Relaxed structures from a DFT study of the aqueous cleavage of the Si-N bond of Si(OH)3-NHSiH3 (a cluster model of silicon nitride) by HF; 3 further explicit waters

They can include metastable forms and fragments. Learned potentials proposed many of the starting structures.

The reactants' complex (1 F, 14 H, 1 N, 6 O and 2 Si atoms, singlet), relaxed in B3LYP-D4 in a continuum of water:
24
pbc="F F F"
O 1.388 0.251 -0.946
Si -0.232 -0.115 -1.039
O -0.563 -1.49 -0.222
O -0.985 1.211 -0.462
N -0.735 -0.426 -2.638
Si -1.362 -1.891 -3.322
F 0.563 -1.859 2.153
O 2.682 1.363 1.206
O -1.26 1.721 2.216
O 0.96 0.328 2.954
H 2.007 -0.379 -1.347
H -0.142 -1.657 0.656
H -1.044 1.393 0.506
H -0.68 0.361 -3.286
H -1.58 -1.645 -4.769
H -0.418 -3.025 -3.159
H -2.651 -2.298 -2.705
H 2.24 1.038 0.385
H 1.646 0.745 2.354
H 2.638 2.33 1.155
H -1.246 2.666 2.439
H -2.108 1.392 2.559
H 0.132 0.845 2.78
H 0.752 -0.858 2.533

The products' complex (1 F, 14 H, 1 N, 6 O and 2 Si atoms, singlet), relaxed in B3LYP-D4 in a continuum of water:
24
pbc="F F F"
O -1.487 -0.055 -1.728
Si -0.1 0.731 -2.015
O 0.519 1.429 -0.681
O 0.935 -0.23 -2.811
N 1.553 -0.366 1.021
Si 0.329 -0.898 2.153
F -0.381 1.952 -3.03
O -3.002 0.715 0.329
O 1.79 -2.338 -1.358
O -1.256 2.69 1.066
H -2.07 0.223 -0.965
H 1.851 -1.086 0.351
H 1.262 -1.041 -2.341
H 2.391 0.04 1.445
H -0.085 0.275 2.959
H -0.813 -1.405 1.357
H 0.788 -1.972 3.073
H -0.556 2.337 0.471
H -2.441 1.437 0.709
H 0.942 0.791 -0.002
H 1.13 -3.047 -1.294
H 2.598 -2.776 -1.669
H -0.901 2.58 1.961
H -2.998 0.015 1

An intermediate (1 F, 14 H, 1 N, 6 O and 2 Si atoms, singlet), relaxed in B3LYP-D4 in a continuum of water:
24
pbc="F F F"
O 1.491 1.085 0.605
Si 1.382 -0.58 0.761
O 1.171 -1.24 2.275
O 1.228 -1.526 -0.613
N -0.564 -0.384 0.691
Si -1.548 -1.882 0.458
F 3.079 -0.769 0.802
O 0.106 -0.263 -2.909
O -0.165 3.207 0.061
O -1.58 1.444 -1.453
H 2.399 1.423 0.612
H 1.992 -1.521 2.706
H -2.542 1.532 -1.396
H -0.852 0.09 1.555
H -1.723 -2.072 -0.994
H -0.861 -3.025 1.085
H -2.855 -1.646 1.11
H 2.055 -1.924 -0.926
H 0.511 -0.743 -2.158
H -0.523 0.35 -2.475
H 0.427 2.467 0.338
H -0.6 3.503 0.875
H -0.829 0.273 -0.067
H -1.199 2.201 -0.943
